Relaxed structures from a DFT study of Mo on C's site in C (Fd-3m)

They can include metastable forms and reference structures, such as a clean host or a free molecule. Learned potentials proposed many of the starting structures, and made any amorphous part.

A periodic cell (C215Mo, charge -1, net moment 1 μB), relaxed in HSE06:
216
Lattice="0 0 10.6793 0 -10.6793 0 10.6793 0 0" pbc="T T T"
C 4.185 -6.861 0.265
C 2.045 -4.708 0.265
C 0.439 -10.239 0.444
C 4.008 -10.24 0.442
C 7.575 -10.244 0.445
C 2.227 -8.469 0.447
C 5.825 -8.498 0.444
C 9.341 -8.459 0.445
C 7.568 -6.677 0.443
C 9.342 -4.893 0.443
C 0.405 -3.071 0.444
C 4.003 -3.1 0.447
C 7.568 -3.11 0.445
C 2.222 -1.329 0.442
C 5.791 -1.331 0.444
C 9.335 -1.325 0.445
C 0.44 -6.674 0.451
C 5.79 -4.896 0.451
C 3.115 -9.353 1.335
C 6.696 -9.366 1.331
C 10.213 -9.366 1.338
C 4.944 -7.621 1.308
C 8.455 -7.567 1.335
Mo 3.115 -5.785 1.335
C 6.677 -5.785 1.335
C 10.232 -5.785 1.335
C 8.455 -4.003 1.335
C 1.285 -3.949 1.308
C 3.115 -2.216 1.335
C 6.696 -2.203 1.338
C 10.213 -2.203 1.331
C 1.332 -0.445 1.335
C 4.898 -0.445 1.335
C 8.455 -0.445 1.335
C 1.285 -7.621 1.362
C 4.944 -3.949 1.362
C 2.222 -10.24 2.228
C 5.791 -10.239 2.225
C 9.335 -10.244 2.225
C 0.405 -8.498 2.225
C 4.003 -8.469 2.223
C 7.568 -8.459 2.225
C 5.79 -6.674 2.219
C 9.342 -6.677 2.227
C 0.44 -4.896 2.219
C 7.568 -4.893 2.227
C 2.227 -3.1 2.223
C 5.825 -3.071 2.225
C 9.341 -3.11 2.225
C 0.439 -1.331 2.225
C 4.008 -1.329 2.228
C 7.575 -1.325 2.225
C 2.045 -6.861 2.405
C 4.185 -4.708 2.405
C 1.326 -9.364 3.124
C 4.895 -9.349 3.115
C 8.452 -9.348 3.117
C 6.676 -7.565 3.113
C 10.219 -7.574 3.122
C 8.455 -5.785 3.117
C 6.69 -3.996 3.122
C 10.233 -4.005 3.113
C 1.335 -2.22 3.115
C 4.904 -2.206 3.124
C 8.457 -2.222 3.117
C 3.115 -0.445 3.118
C 6.679 -0.443 3.118
C 10.23 -0.447 3.118
C 3.088 -7.621 3.164
C 1.294 -5.807 3.156
C 4.936 -5.762 3.156
C 3.142 -3.949 3.164
C 0.44 -10.243 4.01
C 4.006 -10.239 4.011
C 7.564 -10.233 4.006
C 2.224 -8.498 4.045
C 5.783 -8.454 4.003
C 9.338 -8.459 4.009
C 0.41 -6.674 4.04
C 3.999 -6.674 4.01
C 7.567 -6.675 4.008
C 2.231 -4.896 4.01
C 5.82 -4.895 4.04
C 9.342 -4.894 4.008
C 0.447 -3.116 4.003
C 4.005 -3.071 4.045
C 7.571 -3.111 4.009
C 2.224 -1.331 4.011
C 5.79 -1.327 4.01
C 9.345 -1.336 4.006
C 3.111 -9.366 4.916
C 6.674 -9.344 4.894
C 10.232 -9.347 4.897
C 1.327 -7.574 4.91
C 4.894 -7.565 4.896
C 8.452 -7.567 4.898
C 3.115 -5.785 4.897
C 6.693 -5.782 4.913
C 10.216 -5.788 4.913
C 1.336 -4.005 4.896
C 4.903 -3.996 4.91
C 8.457 -4.003 4.898
C 3.119 -2.203 4.916
C 6.678 -2.222 4.897
C 10.235 -2.226 4.894
C 1.332 -0.447 4.899
C 4.898 -0.443 4.899
C 8.455 -0.445 4.896
C 2.225 -10.244 5.794
C 5.786 -10.233 5.784
C 9.343 -10.235 5.786
C 0.44 -8.459 5.791
C 4.005 -8.46 5.788
C 7.564 -8.455 5.784
C 2.223 -6.677 5.788
C 5.788 -6.675 5.787
C 9.336 -6.675 5.793
C 0.441 -4.894 5.787
C 4.007 -4.893 5.788
C 7.573 -4.895 5.793
C 2.225 -3.11 5.788
C 5.789 -3.111 5.791
C 9.345 -3.114 5.784
C 0.444 -1.336 5.784
C 4.005 -1.325 5.794
C 7.566 -1.334 5.786
C 1.332 -9.348 6.677
C 4.897 -9.348 6.672
C 8.455 -9.345 6.674
C 3.115 -7.567 6.674
C 6.678 -7.567 6.672
C 10.231 -7.567 6.677
C 1.333 -5.785 6.674
C 4.897 -5.785 6.674
C 8.455 -5.785 6.674
C 3.115 -4.003 6.674
C 6.678 -4.003 6.677
C 10.231 -4.003 6.672
C 1.332 -2.222 6.672
C 4.897 -2.222 6.677
C 8.455 -2.224 6.674
C 3.115 -0.445 6.674
C 6.676 -0.445 6.674
C 10.233 -0.445 6.674
C 0.444 -10.233 7.565
C 4.005 -10.244 7.554
C 7.566 -10.235 7.563
C 2.225 -8.46 7.561
C 5.789 -8.459 7.558
C 9.345 -8.455 7.565
C 0.441 -6.675 7.562
C 4.007 -6.677 7.561
C 7.573 -6.675 7.556
C 2.223 -4.893 7.561
C 5.788 -4.894 7.562
C 9.336 -4.895 7.556
C 0.44 -3.111 7.558
C 4.005 -3.11 7.561
C 7.564 -3.114 7.565
C 2.225 -1.325 7.554
C 5.786 -1.336 7.565
C 9.343 -1.334 7.563
C 3.119 -9.366 8.433
C 4.902 -7.574 8.439
C 6.693 -5.788 8.436
C 10.216 -5.782 8.436
C 1.327 -3.996 8.439
C 3.111 -2.203 8.433
C 1.332 -0.443 8.45
C 4.898 -0.447 8.45
C 6.678 -9.347 8.452
C 10.235 -9.344 8.455
C 1.336 -7.565 8.453
C 8.457 -7.567 8.451
C 3.115 -5.785 8.452
C 4.894 -4.005 8.453
C 8.452 -4.003 8.451
C 6.674 -2.226 8.455
C 10.232 -2.222 8.452
C 8.455 -0.445 8.453
C 2.224 -10.239 9.338
C 5.79 -10.243 9.339
C 9.345 -10.233 9.343
C 0.447 -8.454 9.346
C 4.005 -8.498 9.304
C 7.571 -8.459 9.34
C 2.231 -6.674 9.339
C 5.82 -6.674 9.309
C 9.342 -6.675 9.341
C 0.41 -4.895 9.309
C 3.999 -4.896 9.339
C 7.567 -4.894 9.341
C 2.224 -3.071 9.304
C 5.783 -3.116 9.346
C 9.338 -3.111 9.34
C 0.44 -1.327 9.339
C 4.006 -1.331 9.338
C 7.564 -1.336 9.343
C 4.904 -9.364 10.225
C 1.335 -9.349 10.234
C 8.457 -9.348 10.232
C 3.142 -7.621 10.184
C 6.69 -7.574 10.227
C 10.233 -7.565 10.235
C 1.294 -5.762 10.193
C 4.936 -5.807 10.193
C 8.455 -5.785 10.232
C 6.676 -4.005 10.235
C 10.219 -3.996 10.227
C 3.088 -3.949 10.184
C 1.326 -2.206 10.225
C 4.895 -2.22 10.234
C 8.452 -2.222 10.232
C 3.115 -0.445 10.231
C 6.679 -0.447 10.231
C 10.23 -0.443 10.231

A periodic cell (C215Mo, net moment 2 μB), relaxed in HSE06:
216
Lattice="0 0 10.6793 0 -10.6793 0 10.6793 0 0" pbc="T T T"
C 4.189 -6.858 0.261
C 2.041 -4.711 0.261
C 0.44 -10.238 0.444
C 4.008 -10.24 0.442
C 7.573 -10.243 0.444
C 2.226 -8.468 0.446
C 5.824 -8.494 0.443
C 9.341 -8.46 0.444
C 0.432 -6.673 0.446
C 7.57 -6.677 0.442
C 5.798 -4.896 0.446
C 9.339 -4.892 0.442
C 0.406 -3.076 0.443
C 4.003 -3.102 0.446
C 7.568 -3.11 0.444
C 2.222 -1.33 0.442
C 5.79 -1.331 0.444
C 9.336 -1.326 0.444
C 3.115 -9.352 1.335
C 6.694 -9.364 1.332
C 10.215 -9.364 1.337
C 4.944 -7.614 1.314
C 8.455 -7.568 1.335
Mo 3.115 -5.785 1.335
C 6.683 -5.785 1.335
C 10.227 -5.785 1.335
C 1.285 -3.955 1.314
C 8.455 -4.002 1.335
C 3.115 -2.217 1.335
C 6.694 -2.205 1.337
C 10.215 -2.205 1.332
C 1.332 -0.445 1.335
C 4.898 -0.445 1.335
C 8.455 -0.445 1.335
C 1.285 -7.614 1.356
C 4.944 -3.955 1.356
C 2.222 -10.24 2.228
C 5.79 -10.238 2.225
C 9.336 -10.243 2.225
C 0.406 -8.494 2.227
C 4.003 -8.468 2.223
C 7.568 -8.46 2.225
C 5.798 -6.673 2.223
C 9.339 -6.677 2.228
C 0.432 -4.896 2.223
C 7.57 -4.892 2.228
C 2.226 -3.102 2.223
C 5.824 -3.076 2.227
C 9.341 -3.11 2.225
C 0.44 -1.331 2.225
C 4.008 -1.33 2.228
C 7.573 -1.326 2.225
C 2.041 -6.858 2.409
C 4.189 -4.711 2.409
C 1.326 -9.361 3.123
C 4.896 -9.348 3.116
C 8.452 -9.348 3.118
C 6.679 -7.566 3.116
C 10.218 -7.573 3.123
C 8.455 -5.785 3.118
C 6.692 -3.996 3.123
C 10.23 -4.004 3.116
C 1.334 -2.221 3.116
C 4.903 -2.208 3.123
C 8.457 -2.221 3.118
C 3.115 -0.445 3.118
C 6.678 -0.443 3.118
C 10.231 -0.447 3.118
C 3.094 -7.614 3.164
C 1.285 -5.806 3.164
C 4.944 -5.764 3.164
C 3.136 -3.955 3.164
C 0.44 -10.242 4.01
C 4.005 -10.238 4.01
C 7.564 -10.234 4.006
C 2.223 -8.494 4.044
C 5.784 -8.454 4.004
C 9.337 -8.46 4.01
C 0.406 -6.677 4.044
C 4.003 -6.673 4.018
C 7.568 -6.675 4.01
C 2.226 -4.896 4.018
C 5.824 -4.893 4.044
C 9.341 -4.894 4.01
C 0.445 -3.115 4.004
C 4.007 -3.076 4.044
C 7.572 -3.11 4.01
C 2.224 -1.331 4.01
C 5.79 -1.328 4.01
C 9.345 -1.335 4.006
C 3.112 -9.364 4.914
C 6.675 -9.345 4.895
C 10.231 -9.348 4.898
C 1.326 -7.573 4.912
C 4.896 -7.566 4.899
C 8.452 -7.567 4.898
C 3.115 -5.785 4.903
C 6.694 -5.782 4.914
C 10.215 -5.787 4.914
C 1.334 -4.004 4.899
C 4.903 -3.996 4.912
C 8.457 -4.002 4.898
C 3.117 -2.205 4.914
C 6.678 -2.222 4.898
C 10.234 -2.225 4.895
C 1.332 -0.447 4.898
C 4.898 -0.443 4.898
C 8.455 -0.445 4.896
C 2.224 -10.243 5.793
C 5.786 -10.234 5.784
C 9.343 -10.236 5.786
C 0.44 -8.46 5.792
C 4.005 -8.46 5.788
C 7.564 -8.456 5.784
C 2.222 -6.677 5.79
C 5.79 -6.675 5.788
C 9.336 -6.675 5.793
C 0.44 -4.894 5.788
C 4.008 -4.892 5.79
C 7.573 -4.894 5.793
C 2.224 -3.11 5.788
C 5.79 -3.11 5.792
C 9.345 -3.113 5.784
C 0.443 -1.335 5.784
C 4.005 -1.326 5.793
C 7.566 -1.334 5.786
C 1.332 -9.348 6.677
C 4.898 -9.348 6.672
C 8.455 -9.346 6.675
C 3.115 -7.568 6.675
C 6.678 -7.567 6.672
C 10.231 -7.567 6.677
C 1.332 -5.785 6.675
C 4.898 -5.785 6.675
C 8.455 -5.785 6.675
C 3.115 -4.002 6.675
C 6.678 -4.002 6.677
C 10.231 -4.002 6.672
C 1.332 -2.221 6.672
C 4.898 -2.221 6.677
C 8.455 -2.224 6.675
C 3.115 -0.445 6.675
C 6.676 -0.445 6.675
C 10.233 -0.445 6.675
C 0.443 -10.234 7.565
C 4.005 -10.243 7.556
C 7.566 -10.236 7.563
C 2.224 -8.46 7.561
C 5.79 -8.46 7.557
C 9.345 -8.456 7.565
C 0.44 -6.675 7.561
C 4.008 -6.677 7.559
C 7.573 -6.675 7.556
C 2.222 -4.892 7.559
C 5.79 -4.894 7.561
C 9.336 -4.894 7.556
C 0.44 -3.11 7.557
C 4.005 -3.11 7.561
C 7.564 -3.113 7.565
C 2.224 -1.326 7.556
C 5.786 -1.335 7.565
C 9.343 -1.334 7.563
C 3.117 -9.364 8.435
C 4.903 -7.573 8.438
C 3.115 -5.785 8.447
C 6.694 -5.787 8.435
C 10.215 -5.782 8.435
C 1.326 -3.996 8.438
C 3.112 -2.205 8.435
C 6.678 -9.348 8.451
C 10.234 -9.345 8.454
C 1.334 -7.566 8.45
C 8.457 -7.567 8.451
C 4.896 -4.004 8.45
C 8.452 -4.002 8.451
C 6.675 -2.225 8.454
C 10.231 -2.222 8.451
C 1.332 -0.443 8.451
C 4.898 -0.447 8.451
C 8.455 -0.445 8.453
C 2.224 -10.238 9.339
C 5.79 -10.242 9.339
C 9.345 -10.234 9.343
C 0.445 -8.454 9.345
C 4.007 -8.494 9.305
C 7.572 -8.46 9.339
C 2.226 -6.673 9.331
C 5.824 -6.677 9.305
C 9.341 -6.675 9.339
C 0.406 -4.893 9.305
C 4.003 -4.896 9.331
C 7.568 -4.894 9.339
C 2.223 -3.076 9.305
C 5.784 -3.115 9.345
C 9.337 -3.11 9.339
C 0.44 -1.328 9.339
C 4.005 -1.331 9.339
C 7.564 -1.335 9.343
C 4.903 -9.361 10.226
C 1.334 -9.348 10.233
C 8.457 -9.348 10.231
C 3.136 -7.614 10.185
C 6.692 -7.573 10.226
C 10.23 -7.566 10.233
C 1.285 -5.764 10.185
C 4.944 -5.806 10.185
C 8.455 -5.785 10.231
C 3.094 -3.955 10.185
C 6.679 -4.004 10.233
C 10.218 -3.996 10.226
C 1.326 -2.208 10.226
C 4.896 -2.221 10.233
C 8.452 -2.221 10.231
C 3.115 -0.445 10.231
C 6.678 -0.447 10.231
C 10.231 -0.443 10.231

A periodic cell (C215Mo, charge +1, net moment 1 μB), relaxed in HSE06:
216
Lattice="0 0 10.6793 0 -10.6793 0 10.6793 0 0" pbc="T T T"
C 4.171 -6.882 0.279
C 2.059 -4.686 0.279
C 0.437 -10.24 0.443
C 4.009 -10.243 0.441
C 7.574 -10.242 0.444
C 2.222 -8.484 0.442
C 5.824 -8.499 0.441
C 9.34 -8.459 0.445
C 7.569 -6.677 0.442
C 9.34 -4.892 0.442
C 0.405 -3.069 0.441
C 4.008 -3.085 0.442
C 7.569 -3.109 0.445
C 2.221 -1.326 0.441
C 5.792 -1.328 0.443
C 9.335 -1.326 0.444
C 0.433 -6.677 0.451
C 5.797 -4.891 0.451
C 3.115 -9.362 1.335
C 6.695 -9.365 1.334
C 10.214 -9.365 1.336
C 1.284 -7.63 1.348
C 4.946 -7.63 1.322
C 8.454 -7.567 1.335
Mo 3.115 -5.784 1.335
C 6.682 -5.784 1.335
C 10.227 -5.784 1.335
C 8.454 -4.002 1.335
C 1.284 -3.939 1.322
C 4.946 -3.939 1.348
C 3.115 -2.207 1.335
C 6.695 -2.203 1.336
C 10.214 -2.203 1.334
C 1.33 -0.445 1.335
C 4.9 -0.445 1.335
C 8.454 -0.445 1.335
C 2.221 -10.243 2.229
C 5.792 -10.24 2.226
C 9.335 -10.242 2.226
C 0.405 -8.499 2.229
C 4.008 -8.484 2.228
C 7.569 -8.459 2.225
C 5.797 -6.677 2.219
C 9.34 -6.677 2.227
C 0.433 -4.891 2.219
C 7.569 -4.892 2.227
C 2.222 -3.085 2.228
C 5.824 -3.069 2.229
C 9.34 -3.109 2.225
C 0.437 -1.328 2.226
C 4.009 -1.326 2.229
C 7.574 -1.326 2.226
C 2.059 -6.882 2.391
C 4.171 -4.686 2.391
C 1.325 -9.365 3.125
C 4.9 -9.355 3.12
C 8.453 -9.347 3.118
C 6.678 -7.567 3.116
C 10.22 -7.574 3.12
C 1.303 -5.794 3.147
C 4.927 -5.774 3.147
C 8.454 -5.784 3.117
C 6.689 -3.995 3.12
C 10.231 -4.001 3.116
C 1.33 -2.213 3.12
C 4.904 -2.203 3.125
C 8.456 -2.221 3.118
C 3.115 -0.445 3.12
C 6.68 -0.443 3.119
C 10.229 -0.446 3.119
C 3.102 -7.63 3.166
C 3.128 -3.939 3.166
C 0.438 -10.242 4.012
C 4.006 -10.24 4.012
C 7.565 -10.233 4.007
C 2.221 -8.499 4.044
C 5.785 -8.456 4.005
C 9.338 -8.459 4.01
C 0.417 -6.68 4.032
C 3.999 -6.677 4.017
C 7.567 -6.675 4.008
C 2.231 -4.891 4.017
C 5.812 -4.888 4.032
C 9.342 -4.894 4.008
C 0.444 -3.113 4.005
C 4.009 -3.069 4.044
C 7.571 -3.11 4.01
C 2.223 -1.328 4.012
C 5.792 -1.326 4.012
C 9.344 -1.335 4.007
C 3.113 -9.365 4.915
C 6.676 -9.344 4.896
C 10.231 -9.347 4.898
C 1.329 -7.574 4.909
C 4.896 -7.567 4.898
C 8.453 -7.566 4.898
C 3.115 -5.784 4.902
C 6.687 -5.783 4.907
C 10.222 -5.785 4.907
C 1.333 -4.001 4.898
C 4.9 -3.995 4.909
C 8.456 -4.002 4.898
C 3.116 -2.203 4.915
C 6.678 -2.222 4.898
C 10.233 -2.224 4.896
C 1.331 -0.446 4.9
C 4.899 -0.443 4.9
C 8.454 -0.445 4.897
C 2.224 -10.242 5.794
C 5.787 -10.233 5.785
C 9.343 -10.235 5.786
C 0.44 -8.459 5.791
C 4.005 -8.459 5.789
C 7.565 -8.455 5.785
C 2.222 -6.677 5.789
C 5.788 -6.675 5.787
C 9.339 -6.675 5.79
C 0.442 -4.894 5.787
C 4.007 -4.892 5.789
C 7.57 -4.893 5.79
C 2.225 -3.109 5.789
C 5.79 -3.11 5.791
C 9.344 -3.113 5.785
C 0.443 -1.335 5.785
C 4.006 -1.326 5.794
C 7.566 -1.333 5.786
C 1.332 -9.347 6.676
C 4.898 -9.347 6.673
C 8.454 -9.345 6.675
C 3.115 -7.567 6.675
C 6.678 -7.566 6.673
C 10.231 -7.566 6.677
C 1.332 -5.784 6.675
C 4.897 -5.784 6.675
C 8.454 -5.784 6.675
C 3.115 -4.002 6.675
C 6.678 -4.002 6.677
C 10.231 -4.002 6.673
C 1.332 -2.221 6.673
C 4.898 -2.221 6.676
C 8.454 -2.223 6.675
C 3.115 -0.445 6.675
C 6.676 -0.445 6.675
C 10.232 -0.445 6.675
C 0.443 -10.233 7.564
C 4.006 -10.242 7.555
C 7.566 -10.235 7.563
C 2.225 -8.459 7.561
C 5.79 -8.459 7.558
C 9.344 -8.455 7.564
C 0.442 -6.675 7.562
C 4.007 -6.677 7.56
C 7.57 -6.675 7.559
C 2.222 -4.892 7.56
C 5.788 -4.894 7.562
C 9.339 -4.893 7.559
C 0.44 -3.11 7.558
C 4.005 -3.109 7.56
C 7.565 -3.113 7.564
C 2.224 -1.326 7.555
C 5.787 -1.335 7.564
C 9.343 -1.333 7.563
C 3.116 -9.365 8.434
C 4.9 -7.574 8.44
C 3.115 -5.784 8.447
C 6.687 -5.785 8.442
C 10.222 -5.783 8.442
C 1.329 -3.995 8.44
C 3.113 -2.203 8.434
C 1.331 -0.443 8.449
C 4.899 -0.446 8.449
C 6.678 -9.347 8.451
C 10.233 -9.344 8.453
C 1.333 -7.567 8.451
C 8.456 -7.566 8.451
C 4.896 -4.001 8.451
C 8.452 -4.002 8.451
C 6.676 -2.224 8.453
C 10.231 -2.222 8.451
C 8.454 -0.445 8.453
C 2.223 -10.24 9.337
C 5.791 -10.242 9.338
C 9.344 -10.233 9.342
C 0.444 -8.456 9.344
C 4.009 -8.499 9.305
C 7.571 -8.459 9.339
C 2.231 -6.677 9.332
C 5.812 -6.68 9.317
C 9.342 -6.675 9.341
C 0.417 -4.888 9.317
C 3.999 -4.891 9.332
C 7.567 -4.894 9.341
C 2.221 -3.069 9.305
C 5.785 -3.113 9.344
C 9.338 -3.11 9.339
C 0.438 -1.326 9.338
C 4.006 -1.328 9.337
C 7.565 -1.335 9.342
C 1.33 -9.355 10.23
C 4.904 -9.365 10.225
C 8.456 -9.347 10.231
C 3.128 -7.63 10.183
C 6.689 -7.574 10.229
C 10.231 -7.567 10.233
C 1.302 -5.774 10.202
C 4.927 -5.794 10.202
C 8.454 -5.784 10.232
C 6.678 -4.001 10.233
C 10.22 -3.995 10.229
C 3.102 -3.939 10.183
C 1.325 -2.203 10.225
C 4.9 -2.213 10.23
C 8.453 -2.221 10.231
C 3.115 -0.445 10.229
C 6.68 -0.446 10.231
C 10.229 -0.443 10.231

A periodic cell (C215Mo, charge +2), relaxed in HSE06:
216
Lattice="0 0 10.6793 0 -10.6793 0 10.6793 0 0" pbc="T T T"
C 2.086 -4.756 0.148
C 0.438 -10.244 0.44
C 4.007 -10.236 0.443
C 7.563 -10.233 0.443
C 2.217 -8.479 0.44
C 9.336 -8.462 0.442
C 0.429 -6.681 0.438
C 4.02 -6.69 0.43
C 7.566 -6.676 0.443
C 5.809 -4.887 0.44
C 9.338 -4.894 0.435
C 0.418 -3.088 0.409
C 4.011 -3.099 0.438
C 7.574 -3.108 0.44
C 2.225 -1.328 0.435
C 5.793 -1.327 0.442
C 9.34 -1.33 0.437
C 5.785 -8.455 0.45
C 3.115 -9.357 1.335
C 10.211 -9.372 1.332
C 6.676 -9.346 1.337
C 1.277 -7.65 1.331
C 8.451 -7.571 1.333
C 6.687 -5.784 1.335
C 10.22 -5.794 1.325
C 1.291 -3.961 1.309
C 8.458 -4.003 1.33
C 4.98 -3.947 1.331
C 3.125 -2.21 1.325
C 6.702 -2.201 1.332
C 10.226 -2.217 1.328
C 1.333 -0.448 1.33
C 4.901 -0.442 1.333
C 8.454 -0.444 1.333
C 4.893 -7.563 1.351
Mo 2.799 -5.469 1.651
C 2.224 -10.246 2.226
C 5.791 -10.237 2.227
C 9.335 -10.248 2.224
C 0.399 -8.51 2.227
C 4.01 -8.479 2.233
C 7.567 -8.461 2.227
C 5.809 -6.68 2.233
C 9.338 -6.685 2.225
C 0.412 -4.903 2.216
C 7.576 -4.894 2.226
C 2.233 -3.082 2.216
C 5.84 -3.069 2.227
C 9.345 -3.113 2.219
C 0.444 -1.336 2.219
C 4.015 -1.328 2.225
C 7.578 -1.326 2.224
C 2.086 -6.972 2.364
C 4.302 -4.756 2.364
C 1.326 -9.374 3.124
C 4.902 -9.356 3.121
C 8.452 -9.353 3.116
C 6.686 -7.572 3.121
C 10.217 -7.587 3.116
C 8.458 -5.789 3.116
C 6.704 -3.996 3.124
C 10.228 -4.002 3.117
C 1.332 -2.219 3.117
C 4.918 -2.207 3.116
C 8.462 -2.222 3.115
C 10.231 -0.453 3.115
C 3.119 -0.448 3.116
C 6.683 -0.443 3.116
C 3.118 -7.65 3.173
C 1.291 -5.81 3.159
C 4.98 -5.788 3.173
C 3.14 -3.961 3.159
C 0.441 -10.25 4.009
C 4.01 -10.244 4.012
C 7.566 -10.236 4.008
C 5.79 -8.46 4.008
C 9.337 -8.467 4.01
C 0.418 -6.711 4.031
C 4.011 -6.681 4.021
C 7.574 -6.68 4.012
C 2.233 -4.903 4.038
C 9.345 -4.9 4.006
C 0.447 -3.117 4.003
C 4.041 -3.088 4.031
C 7.581 -3.11 4.009
C 2.23 -1.336 4.006
C 5.798 -1.327 4.01
C 9.347 -1.338 4.004
C 2.223 -8.51 4.05
C 5.84 -4.893 4.05
C 3.118 -9.372 4.918
C 10.232 -9.354 4.897
C 6.677 -9.347 4.899
C 1.334 -7.587 4.912
C 4.903 -7.572 4.904
C 8.454 -7.572 4.899
C 3.125 -5.794 4.909
C 6.702 -5.788 4.918
C 10.226 -5.792 4.903
C 1.332 -4.002 4.901
C 4.918 -4.003 4.912
C 8.462 -4.005 4.898
C 3.122 -2.217 4.903
C 6.685 -2.222 4.897
C 10.236 -2.226 4.894
C 1.335 -0.453 4.898
C 4.902 -0.445 4.899
C 8.456 -0.447 4.895
C 2.226 -10.248 5.794
C 5.788 -10.234 5.789
C 9.343 -10.239 5.786
C 0.439 -8.467 5.792
C 4.007 -8.462 5.793
C 7.564 -8.458 5.789
C 2.225 -6.685 5.791
C 5.793 -6.677 5.793
C 9.34 -6.682 5.789
C 0.444 -4.9 5.784
C 4.015 -4.894 5.791
C 7.578 -4.896 5.794
C 2.23 -3.113 5.784
C 5.798 -3.109 5.792
C 9.347 -3.115 5.782
C 0.445 -1.338 5.782
C 4.013 -1.33 5.789
C 7.569 -1.334 5.786
C 1.334 -9.353 6.677
C 4.898 -9.345 6.68
C 8.453 -9.347 6.676
C 3.117 -7.571 6.678
C 6.675 -7.568 6.68
C 10.23 -7.572 6.675
C 1.333 -5.789 6.671
C 4.901 -5.787 6.678
C 8.454 -5.787 6.676
C 3.119 -4.003 6.671
C 6.683 -4.003 6.677
C 10.231 -4.005 6.667
C 1.335 -2.222 6.667
C 4.902 -2.22 6.675
C 8.456 -2.224 6.673
C 3.117 -0.444 6.676
C 6.677 -0.444 6.676
C 10.234 -0.447 6.673
C 0.441 -3.11 7.549
C 0.442 -10.236 7.563
C 4.006 -10.233 7.566
C 7.564 -10.234 7.565
C 2.223 -8.461 7.562
C 5.784 -8.454 7.569
C 9.34 -8.458 7.565
C 0.438 -6.68 7.555
C 4.007 -6.676 7.563
C 7.563 -6.676 7.566
C 2.224 -4.894 7.553
C 5.791 -4.893 7.562
C 9.335 -4.896 7.551
C 4.01 -3.108 7.555
C 7.566 -3.112 7.563
C 2.226 -1.326 7.551
C 5.788 -1.331 7.565
C 9.343 -1.334 7.56
C 1.329 -7.572 8.443
C 3.115 -5.784 8.442
C 10.211 -5.788 8.427
C 1.326 -3.996 8.425
C 4.902 -3.999 8.443
C 8.452 -4.003 8.446
C 3.118 -2.201 8.427
C 10.232 -2.222 8.445
C 1.334 -0.443 8.446
C 3.113 -9.346 8.453
C 6.673 -9.343 8.456
C 10.23 -9.347 8.452
C 4.892 -7.562 8.458
C 8.449 -7.568 8.454
C 6.676 -5.783 8.453
C 6.677 -2.221 8.452
C 4.898 -0.439 8.454
C 8.453 -0.444 8.452
C 2.223 -10.237 9.338
C 5.784 -10.229 9.345
C 9.34 -10.234 9.341
C 0.442 -8.46 9.339
C 3.999 -8.455 9.344
C 7.56 -8.454 9.345
C 2.217 -6.68 9.32
C 5.785 -6.669 9.344
C 9.336 -6.677 9.336
C 0.399 -4.893 9.289
C 4.01 -4.887 9.32
C 7.567 -4.893 9.338
C 2.223 -3.069 9.289
C 5.79 -3.112 9.339
C 9.337 -3.109 9.331
C 0.439 -1.327 9.331
C 4.007 -1.327 9.336
C 7.564 -1.331 9.341
C 1.277 -5.788 10.149
C 3.118 -3.947 10.149
C 1.329 -9.356 10.227
C 4.892 -9.34 10.237
C 8.449 -9.345 10.231
C 3.099 -7.563 10.236
C 6.671 -7.562 10.237
C 10.225 -7.572 10.227
C 4.893 -5.769 10.236
C 8.451 -5.787 10.228
C 6.686 -3.999 10.227
C 10.217 -4.003 10.211
C 1.334 -2.207 10.211
C 4.903 -2.216 10.227
C 8.454 -2.22 10.227
C 3.117 -0.442 10.228
C 6.675 -0.439 10.231
C 10.23 -0.445 10.227
